Relaxed point defects in Sr2Ti3O8 (C2/m)

Each is one defect in a periodic cell, named by the atoms that it adds and removes. Nearby atoms may have rearranged, and its site needn't be the most stable one. Unless it was free, the lattice is the bulk crystal's, which may come from another functional.

Ni in place of one Ti atom (NiO40Sr10Ti14, charge -2, atomic moments summing to 1.9 μB), loosely relaxed in r2SCAN:
65
Lattice="-7.6231 -3.0688 4.8002 2.3367 -3.0688 9.6205 -5.861 9.2065 -0.0067" pbc="T T T"
Ti -0.059 0.042 0.016
O -1.332 1.307 0.441
O -5.46 3.022 1.914
O -5.499 6.088 2.243
Ni -0.882 1.533 2.397
Ti -6.77 4.691 2.386
Ti -6.721 7.599 2.391
O -2.203 3.147 2.515
O -8.002 6.088 2.522
O -2.207 -0.157 2.901
Sr -4.087 3.071 3.983
Sr -9.949 6.164 3.968
O -6.286 4.407 4.25
O -6.286 -1.742 4.26
O -0.409 -1.361 4.263
O -6.286 1.74 4.268
Ti -1.721 0.063 4.753
Ti -7.622 3.1 4.851
O -3.102 1.327 5.331
O -8.936 1.76 5.339
O -8.96 4.432 5.331
O -3.095 4.823 5.323
O -3.092 -1.349 5.372
Sr -5.282 -0.004 5.609
Sr -11.149 3.092 5.625
Sr -5.292 6.13 5.62
O -7.172 -3.257 6.686
O -1.365 0.023 6.748
O -7.193 3.172 6.712
O -7.175 0.065 7.07
O -7.245 6.168 7.066
Ti -2.614 -1.615 7.172
Ti -8.49 1.284 7.193
Ti -2.618 1.611 7.207
Ti -2.648 4.522 7.237
Ti -8.533 4.686 7.237
O -3.887 3.075 7.349
O -3.882 -3.036 7.381
O -3.933 0.02 7.694
O -9.837 3.24 7.705
O -3.918 6.103 7.672
Sr -5.877 -3.061 8.781
Sr 0.007 0.022 8.833
Sr -5.868 3.048 8.783
O -8.036 -1.763 9.147
O -2.181 -1.315 9.087
O -2.196 1.357 9.074
O -8.093 1.752 9.057
O -8.028 4.426 9.083
Ti -3.524 -0.032 9.601
Ti -9.404 3.073 9.592
O -4.862 -1.341 10.146
O -4.856 1.326 10.142
O -4.875 4.778 10.131
O -10.742 4.43 10.167
Sr -1.164 -3.04 10.444
Sr -7.054 0.017 10.386
O -8.974 3.1 11.515
O -9.015 -0.015 11.827
O -3.158 -3.064 11.874
Ti -4.395 -4.502 12.015
Ti -4.413 -1.591 12.04
O -5.65 -3.063 12.188
O -5.693 -0.021 12.489
O -9.771 1.713 13.824

Ni in place of one Ti atom (NiO40Sr10Ti14), loosely relaxed in r2SCAN:
65
Lattice="-7.6231 -3.0688 4.8002 2.3367 -3.0688 9.6205 -5.861 9.2065 -0.0067" pbc="T T T"
O -1.274 1.279 0.502
O -5.458 3.068 1.908
O -5.495 6.11 2.219
Ti -6.715 7.586 2.346
Ti -6.746 4.685 2.375
O -2.13 3.032 2.47
O -7.994 6.157 2.458
O -2.167 -0.005 2.875
Sr -4.082 3.063 3.976
Sr -9.958 6.119 3.973
O -0.406 -1.345 4.216
O -6.313 4.423 4.241
O -6.351 -1.787 4.295
O -6.279 1.746 4.267
Ti -1.752 -0.008 4.778
Ti -7.622 3.067 4.794
O -3.073 -1.345 5.327
O -3.053 1.339 5.338
O -8.956 1.737 5.325
O -8.954 4.404 5.335
O -3.129 4.799 5.378
Sr -5.29 -0.009 5.589
Sr -11.158 3.089 5.571
Sr -5.313 6.143 5.628
O -7.232 -3.079 6.653
O -1.341 -0.016 6.723
O -7.229 3.063 6.727
O -7.252 0.012 7.041
O -7.263 6.117 7.062
Ti -2.625 -1.629 7.196
Ti -8.476 -1.466 7.156
Ti -8.509 1.439 7.187
Ti -2.643 1.604 7.217
Ti -2.678 4.51 7.244
Ti -8.528 4.675 7.202
O -3.889 -3.065 7.34
O -3.899 3.034 7.361
O -3.919 -0.009 7.673
O -9.81 3.067 7.678
O -3.921 6.128 7.75
Sr -5.842 -3.096 8.774
Sr 0.013 -0.033 8.825
Sr -5.864 3.067 8.813
O -8.022 -1.753 9.022
O -2.194 -1.355 9.066
O -2.195 1.311 9.075
O -8.097 1.708 9.06
O -8.081 4.393 9.073
Ti -3.526 -0.027 9.612
Ti -9.402 3.058 9.624
Ni -3.528 6.127 9.607
O -4.872 1.3 10.136
O -4.801 4.834 10.106
O -4.839 -1.374 10.158
O -10.747 4.39 10.181
Sr -1.191 -3.08 10.429
Sr -7.074 -0.018 10.425
O -8.982 3.06 11.526
O -3.159 -3.11 11.943
O -9.023 0.018 11.929
Ti -4.41 -1.636 12.029
Ti -4.431 -4.543 12.054
O -5.653 -3.063 12.177
O -5.69 -0.02 12.488
O -9.879 1.771 13.897

Ni in place of one Ti atom (NiO40Sr10Ti14, charge +2), loosely relaxed in r2SCAN:
65
Lattice="-7.6231 -3.0688 4.8002 2.3367 -3.0688 9.6205 -5.861 9.2065 -0.0067" pbc="T T T"
O -1.364 1.284 0.521
O -5.452 3.084 1.911
O -5.435 6.142 2.169
Ti -6.622 4.647 2.305
O -7.926 6.141 2.301
Ti -6.691 7.556 2.387
O -2.153 3.069 2.459
O -2.229 0.072 2.924
Sr -9.64 6.169 3.843
Sr -4.081 3.056 3.961
O -0.447 -1.336 4.206
O -6.313 4.443 4.202
O -6.253 1.737 4.304
O -6.121 -2.318 4.389
O -11.984 5.406 4.385
Ti -1.801 0.069 4.818
Ti -7.571 3.074 4.774
O -3.063 -1.308 5.34
O -8.969 1.773 5.313
O -8.918 4.438 5.324
O -3.075 1.392 5.408
O -3.14 4.796 5.371
Sr -11.107 3.161 5.502
Sr -5.261 -0.071 5.587
Sr -5.35 6.155 5.603
O -7.354 -3.067 6.662
O -7.232 3.044 6.727
O -1.354 0.048 6.756
O -7.276 -0.004 6.977
Ti -8.471 1.446 7.111
Ti -2.716 4.593 7.119
O -7.257 6.14 7.053
Ti -2.611 -1.603 7.212
Ti -8.569 -1.43 7.227
Ti -8.518 4.726 7.162
O -3.882 -3.048 7.34
Ti -2.631 1.678 7.301
O -3.877 3.131 7.468
O -3.937 -0.008 7.693
O -9.821 3.102 7.659
O -3.926 6.137 7.763
Sr -5.859 -3.049 8.735
Sr -5.872 3.045 8.83
Sr -0.038 -0.005 8.86
O -8.036 -1.716 9.039
O -2.196 -1.355 9.067
O -2.228 1.335 9.118
O -8.104 1.698 9.056
O -8.073 4.393 9.072
Ti -9.313 3.055 9.505
Ti -3.565 -0.071 9.599
Ni 2.154 -3.058 9.702
O -4.896 1.236 10.125
O -4.877 4.862 10.116
O -4.81 -1.451 10.222
O -10.758 4.424 10.164
Sr -1.273 -3.079 10.485
Sr -7.095 -0.026 10.491
O -9.017 3.068 11.503
Ti -4.453 -4.611 11.916
O -3.173 -3.217 12.079
Ti -4.455 -1.712 12.089
O -9.022 0.13 12.072
O -5.653 -3.145 12.293
O -5.669 -0.088 12.505

Ni in place of one Ti atom (NiO40Sr10Ti14, charge +4, atomic moments summing to 3.6 μB), loosely relaxed in r2SCAN:
65
Lattice="-7.6231 -3.0688 4.8002 2.3367 -3.0688 9.6205 -5.861 9.2065 -0.0067" pbc="T T T"
O -1.455 1.179 0.459
O -5.464 3.104 1.923
Ni -0.909 1.429 2.128
O -5.483 6.198 2.324
Ti -6.72 4.716 2.441
O -1.862 2.904 2.471
Ti -6.737 7.59 2.457
O -7.972 6.18 2.619
O -2.138 0.11 2.9
Sr -4.041 3.047 3.934
Sr -9.993 6.018 3.976
O -6.366 -1.757 4.291
O -0.401 -1.118 4.28
O -6.289 1.731 4.27
O -6.299 4.385 4.292
Ti -2.006 -0.174 4.847
Ti -7.596 3.051 4.785
O -3.217 -1.398 5.292
O -3.062 1.324 5.297
O -3.122 4.792 5.335
O -8.949 1.612 5.381
O -8.964 4.324 5.367
Sr -5.321 -0.005 5.599
Sr -11.189 3.001 5.591
Sr -5.316 6.196 5.56
O -7.321 -3.016 6.706
O -1.42 -0.052 6.685
O -7.259 2.985 6.767
O -7.264 6.147 7.029
Ti -2.713 4.436 7.127
Ti -2.673 1.598 7.211
Ti -8.598 1.677 7.236
Ti -8.47 4.769 7.166
O -3.901 -3.085 7.327
Ti -2.69 -1.61 7.314
O -3.935 3.014 7.317
O -3.939 -0.049 7.678
O -6.863 0.292 7.703
O -9.863 2.929 7.69
O -3.971 6.088 7.674
O -7.202 -0.957 8.099
Sr -0.043 -0.034 8.745
Sr -5.768 -3.072 8.78
Sr -5.868 3.069 8.813
O -2.222 1.303 9.037
O -8.117 4.372 9.021
O -2.236 -1.365 9.086
O -8.102 1.686 9.117
Ti -3.468 6.026 9.477
Ti -3.59 0.039 9.65
Ti -9.402 3.102 9.697
O -4.875 -1.321 10.186
O -4.866 1.367 10.202
O -10.715 4.409 10.167
O -4.923 4.851 10.202
Sr -1.31 -3.128 10.469
Sr -7.038 0.022 10.523
O -9.009 3.053 11.541
O -9.059 -0.035 11.834
O -3.184 -3.084 11.946
Ti -4.435 -4.479 12.038
Ti -4.419 -1.624 12.035
O -5.676 -3.062 12.162
O -5.689 0.006 12.529
O -9.863 1.651 13.864

Ni in place of one Ti atom (NiO40Sr10Ti14, charge -4, atomic moments summing to 1.9 μB), loosely relaxed in r2SCAN:
65
Lattice="-7.6231 -3.0688 4.8002 2.3367 -3.0688 9.6205 -5.861 9.2065 -0.0067" pbc="T T T"
O -1.297 1.311 0.509
O -5.484 3.007 1.914
O -5.504 5.946 2.269
Ti -6.801 4.607 2.37
Ti -6.707 7.513 2.379
O -2.366 3.394 2.461
O -8.026 6.005 2.467
O -2.267 -0.392 2.935
Sr -9.932 6.185 3.929
Sr -4.117 3.084 4.013
O -6.248 -1.755 4.314
O -0.377 -1.396 4.272
O -6.311 1.743 4.288
O -6.303 4.401 4.268
Ti -1.708 0.037 4.696
Ti -7.616 -3.04 4.911
Ti -7.632 3.115 4.852
O -3.089 1.309 5.295
O -8.966 1.814 5.32
O -8.968 4.478 5.336
O -3.121 4.86 5.308
O -3.114 -1.357 5.386
Sr -5.296 0.02 5.639
Sr -11.194 3.14 5.664
Sr -5.284 6.117 5.653
O -12.84 5.537 6.625
O -1.331 -0.017 6.719
O -7.199 3.229 6.712
Ni -8.306 -1.321 7.086
O -7.136 0.286 7.137
O -7.227 6.182 7.075
Ti -2.599 -1.554 7.167
Ti -8.577 1.407 7.212
Ti -2.624 1.65 7.187
Ti -2.642 4.523 7.211
Ti -8.517 4.752 7.231
O -3.938 3.053 7.319
O -3.873 -3.015 7.402
O -3.909 -0.033 7.691
O -9.806 3.265 7.703
O -3.927 6.145 7.725
Sr -5.901 -3.08 8.735
Sr -5.882 3.039 8.778
Sr -0.007 0.026 8.877
O -8.054 -1.772 9.017
O -2.142 -1.312 9.111
O -2.203 1.368 9.074
O -8.12 1.791 9.112
O -8.03 4.468 9.103
Ti -3.509 -0.05 9.609
Ti -9.404 3.125 9.609
O -4.856 -1.383 10.138
O -4.875 1.282 10.101
O -4.897 4.771 10.136
O -10.774 4.456 10.181
Sr -7.056 -0.019 10.328
Sr -1.138 -3.03 10.492
O -8.972 3.139 11.511
O -8.983 -0.03 11.758
O -3.15 -3.061 11.907
Ti -4.419 -1.659 12.043
Ti -4.438 -4.559 12.054
O -5.688 -3.059 12.231
O -5.717 -0.019 12.487
O -9.723 1.71 13.776

Ni in place of one Ti atom (NiO40Sr10Ti14, charge -3, atomic moments summing to 1 μB), loosely relaxed in r2SCAN:
65
Lattice="-7.6231 -3.0688 4.8002 2.3367 -3.0688 9.6205 -5.861 9.2065 -0.0067" pbc="T T T"
Ti -0.072 0.05 0.042
O -1.379 1.288 0.434
O -5.424 3.012 1.902
O -5.478 6.06 2.222
Ni -0.892 1.4 2.359
Ti -6.697 4.662 2.352
Ti -6.813 7.553 2.366
O -8.002 5.967 2.475
O -2.02 3.111 2.571
O -2.454 -0.553 2.97
Sr -4.017 3.076 3.938
Sr -9.921 6.254 3.91
O -0.424 -1.37 4.25
O -6.253 4.391 4.221
O -6.33 -1.715 4.284
O -6.27 1.751 4.251
Ti -1.747 0.036 4.675
Ti -7.639 3.14 4.818
O -3.117 1.325 5.311
O -8.985 4.459 5.275
O -3.128 4.846 5.324
O -3.133 -1.337 5.425
O -8.873 1.764 5.369
Sr -11.136 3.13 5.604
Sr -5.315 6.118 5.616
Sr -5.307 0.022 5.651
O -7.208 -3.323 6.684
O -1.344 0.056 6.718
O -7.167 3.349 6.681
O -7.253 6.193 7.053
Ti -2.651 -1.597 7.186
Ti -2.543 1.602 7.171
Ti -2.672 4.525 7.234
Ti -8.486 4.715 7.219
O -6.824 0.64 7.345
Ti -8.44 1.373 7.267
O -3.891 -3.027 7.39
O -3.859 3.075 7.35
O -3.885 0.001 7.692
O -9.795 3.182 7.678
O -3.933 6.105 7.674
Sr -5.876 2.971 8.728
Sr -5.917 -3.066 8.752
Sr 0.016 0.032 8.854
O -8.058 -1.779 9.081
O -2.14 -1.309 9.095
O -2.15 1.371 9.05
O -8.065 4.471 9.065
O -8.137 1.825 9.197
Ti -3.503 -0.045 9.585
Ti -9.441 3.114 9.592
O -4.833 -1.356 10.121
O -4.805 1.303 10.103
O -4.912 4.748 10.114
O -10.801 4.452 10.167
Sr -7.027 0.011 10.306
Sr -1.171 -3.048 10.451
O -9.014 3.175 11.521
O -8.995 0.01 11.781
O -3.178 -3.08 11.867
Ti -4.42 -4.508 12.023
Ti -4.416 -1.598 12.046
O -5.668 -3.038 12.192
O -5.687 -0.051 12.472
O -9.764 1.741 13.806

Ni in place of one Ti atom (NiO40Sr10Ti14, charge +1, atomic moments summing to 0.9 μB), loosely relaxed in r2SCAN:
65
Lattice="-7.6231 -3.0688 4.8002 2.3367 -3.0688 9.6205 -5.861 9.2065 -0.0067" pbc="T T T"
O -1.256 1.268 0.491
O -5.463 3.062 1.908
O -5.504 6.115 2.205
O -2.126 3.022 2.449
Ti -6.757 4.671 2.363
O -7.995 6.162 2.448
Ti -6.716 7.583 2.376
O -2.16 -0.008 2.864
Sr -4.072 3.07 3.961
Sr -9.948 6.131 3.972
O -0.405 -1.344 4.219
O -6.306 4.426 4.23
O -6.372 -1.796 4.305
O -6.274 1.756 4.268
Ti -1.759 0.003 4.785
Ti -7.62 3.077 4.796
O -3.068 -1.337 5.322
O -3.047 1.348 5.344
O -8.952 1.742 5.319
O -8.952 4.406 5.337
O -3.128 4.797 5.381
Sr -5.282 -0.008 5.586
Sr -11.152 3.079 5.572
Sr -5.317 6.14 5.633
O -7.231 -3.083 6.65
O -1.34 -0.009 6.72
O -7.234 3.058 6.729
O -7.25 0.01 7.032
O -7.266 6.116 7.069
Ti -2.627 -1.629 7.196
Ti -8.466 -1.458 7.173
Ti -8.508 1.441 7.176
Ti -2.641 1.601 7.229
Ti -2.685 4.503 7.225
Ti -8.525 4.677 7.203
O -3.886 -3.066 7.331
O -3.9 3.038 7.371
O -3.916 -0.006 7.671
O -9.811 3.061 7.681
O -3.92 6.127 7.75
Sr -5.835 -3.093 8.77
Sr 0.004 -0.031 8.829
Sr -5.873 3.055 8.814
O -8.021 -1.751 9.018
O -2.198 -1.357 9.063
O -2.197 1.306 9.082
O -8.105 1.7 9.056
O -8.083 4.388 9.079
Ti -3.53 -0.031 9.608
Ti -9.394 3.05 9.616
Ni -3.526 6.123 9.606
O -4.879 1.292 10.132
O -4.784 4.846 10.096
O -4.844 -1.378 10.169
O -10.748 4.39 10.181
Sr -1.204 -3.079 10.43
Sr -7.08 -0.024 10.438
O -8.99 3.063 11.537
Ti -4.434 -4.537 12.028
O -3.156 -3.116 11.954
Ti -4.4 -1.628 12.037
O -9.025 0.026 11.953
O -5.65 -3.067 12.191
O -5.687 -0.016 12.491
O -9.892 1.781 13.909

Ni in place of one Ti atom (NiO40Sr10Ti14, charge +3, atomic moments summing to 0.9 μB), loosely relaxed in r2SCAN:
65
Lattice="-7.6231 -3.0688 4.8002 2.3367 -3.0688 9.6205 -5.861 9.2065 -0.0067" pbc="T T T"
O -1.434 1.154 0.518
O -5.472 3.123 1.921
Ni -0.913 1.427 2.224
O -5.462 6.227 2.293
O -2.044 2.913 2.431
Ti -6.723 4.715 2.488
Ti -6.68 7.61 2.453
O -7.95 6.22 2.6
O -2.104 0.166 2.895
Sr -4.018 3.065 3.918
Sr -9.964 6.041 3.968
O -6.301 -1.737 4.26
O -0.389 -1.118 4.279
O -6.253 1.763 4.258
O -6.27 4.431 4.281
Ti -1.971 -0.136 4.862
Ti -7.599 3.027 4.858
O -3.189 -1.362 5.274
O -3.043 1.35 5.323
O -8.867 1.643 5.327
O -8.96 4.347 5.364
O -3.115 4.784 5.363
Sr -5.308 0.017 5.595
Sr -11.15 3.005 5.587
Sr -5.277 6.211 5.558
O -7.273 -3.023 6.704
O -1.396 -0.041 6.702
O -7.25 3.03 6.761
O -7.235 6.161 7.021
Ti -8.408 4.765 7.147
Ti -8.672 1.477 7.247
Ti -2.655 1.619 7.23
Ti -2.698 4.472 7.15
O -3.871 -3.077 7.317
Ti -2.69 -1.595 7.324
O -7.184 -0.329 7.25
O -3.916 3.03 7.351
O -3.948 -0.039 7.68
O -9.904 2.77 7.7
O -3.929 6.121 7.681
O -7.493 -1.071 8.428
Sr -5.762 -3.022 8.76
Sr -0.037 -0.05 8.826
Sr -5.877 3.117 8.796
O -8.133 4.386 9.008
O -2.244 -1.369 9.085
O -2.205 1.299 9.053
O -8.023 1.706 9.05
Ti -3.617 0.076 9.661
Ti -9.34 3.032 9.659
O -4.89 -1.29 10.196
O -4.862 1.398 10.177
O -10.678 4.412 10.153
O -4.938 4.934 10.193
Sr -1.321 -3.108 10.479
Sr -7.045 0.112 10.564
O -8.957 2.991 11.511
O -3.2 -3.056 11.922
O -9.047 -0.02 11.881
Ti -4.458 -4.46 11.988
Ti -4.425 -1.586 12.047
O -5.682 -3.054 12.181
O -5.658 0.058 12.537
O -9.838 1.678 13.898
Ti -11.011 3.027 14.312

Ni in place of one Ti atom (NiO80Sr20Ti29, charge -1, atomic moments summing to 1 μB), relaxed in r2SCAN:
130
Lattice="9.9599 6.1377 4.8202 -7.6231 9.2065 4.8002 -1.7621 -12.2754 4.8069" pbc="T T T"
Ni 0 0 0
O 0.366 0.002 1.879
O 0.36 -3.077 2.245
O 0.37 3.073 2.247
Ti -0.91 -1.627 2.334
Ti -0.858 1.58 2.337
Ti -0.884 -4.508 2.412
O -2.137 3.054 2.491
O -2.186 0.014 2.884
O 3.692 3.057 2.886
Sr 1.765 -0.009 3.968
Sr -4.08 3.062 3.983
Sr 1.758 6.131 4.008
O -0.413 1.325 4.245
O -0.433 -7.471 4.265
O -0.423 -4.806 4.274
O -0.423 -1.322 4.263
O 5.428 1.73 4.271
O 5.41 4.404 4.271
O -0.447 4.786 4.26
O -6.323 7.901 4.289
Ti -1.758 -6.139 4.805
Ti 4.098 -3.068 4.813
Ti -1.721 -0.005 4.782
Ti 4.087 3.058 4.817
Ti -1.763 6.129 4.798
O -3.097 -7.467 5.343
O -3.097 4.798 5.349
O 2.767 7.878 5.349
O -3.095 -4.797 5.356
O 2.765 -4.401 5.355
O 2.773 -1.725 5.351
O -3.082 -1.339 5.354
O -3.083 1.343 5.351
O 2.765 1.719 5.35
O 2.759 4.394 5.353
O 8.531 4.758 5.411
O -3.089 7.469 5.352
Sr 0.573 -9.203 5.619
Sr 0.567 -3.055 5.611
Sr -5.277 0.001 5.598
Sr 6.432 0.002 5.628
Sr 0.57 3.053 5.607
Sr -5.301 6.148 5.604
Sr 6.435 6.139 5.61
O -1.36 -6.134 6.733
O 4.505 -3.07 6.738
O -1.351 0.009 6.737
O -7.214 3.067 6.719
O 4.498 3.064 6.739
O -1.357 6.134 6.733
O 4.511 9.201 6.735
O -7.246 0.037 7.018
O 4.458 -6.134 7.079
O -1.388 -3.07 7.071
O 4.464 0.002 7.069
O -1.391 3.075 7.056
O 4.46 6.133 7.063
O -1.386 9.206 7.063
Ti -2.652 -7.792 7.196
Ti 3.213 -7.582 7.221
Ti 3.206 -4.688 7.221
Ti -2.643 -4.515 7.21
Ti -2.635 -1.621 7.202
Ti 3.221 -1.438 7.217
Ti 3.208 1.45 7.232
Ti -2.633 1.62 7.196
Ti -2.647 4.508 7.21
Ti 3.21 4.691 7.225
Ti 3.216 7.584 7.217
Ti -2.631 7.757 7.206
Ti -2.638 10.652 7.206
Ti 3.229 10.859 7.231
O -3.883 9.204 7.348
O 1.96 -6.136 7.364
O -3.886 -3.064 7.363
O 1.966 -0.006 7.372
O 7.82 3.032 7.409
O -3.889 3.068 7.359
O 1.962 6.139 7.356
O -3.937 -6.13 7.692
O 1.931 -3.064 7.694
O -3.924 0.006 7.688
O 7.788 0.002 7.707
O 1.926 3.061 7.69
O -3.931 6.14 7.689
O 1.935 9.202 7.694
Sr -5.861 -3.07 8.817
Sr 5.877 -3.079 8.822
Sr 0.005 0.016 8.82
Sr -5.858 3.067 8.799
Sr 5.851 3.068 8.829
Sr 0.007 6.124 8.816
Sr 0 12.272 8.809
O -7.958 -1.689 9.015
O -2.192 -4.809 9.078
O 3.664 -4.399 9.075
O 3.672 -1.729 9.078
O -2.185 -1.324 9.074
O -2.19 1.35 9.078
O 3.657 1.727 9.077
O 3.657 4.409 9.073
O -2.199 4.795 9.076
O -2.191 7.471 9.072
O 3.67 7.866 9.071
O 3.672 10.536 9.084
Ti 2.337 -3.059 9.628
Ti -3.513 0.011 9.61
Ti 2.296 3.076 9.646
Ti 2.332 9.208 9.623
O 6.898 -4.833 10.138
O 1.022 -1.716 10.167
O -4.836 -1.335 10.156
O -4.854 1.34 10.157
O 0.988 1.744 10.184
O 0.996 4.391 10.163
O 0.998 7.875 10.153
O 1.007 10.54 10.162
Sr -1.183 -3.061 10.419
Sr 4.654 0.007 10.444
Sr -1.191 3.079 10.459
O -3.118 0.012 11.541
O 2.76 3.062 11.543
O 2.711 0.015 11.936
Ti 1.457 7.576 12.016
Ti 1.428 1.488 12.091
Ti 1.489 4.696 12.092
O 0.205 -0.005 12.181
O 0.215 6.146 12.181
O 0.208 3.065 12.548
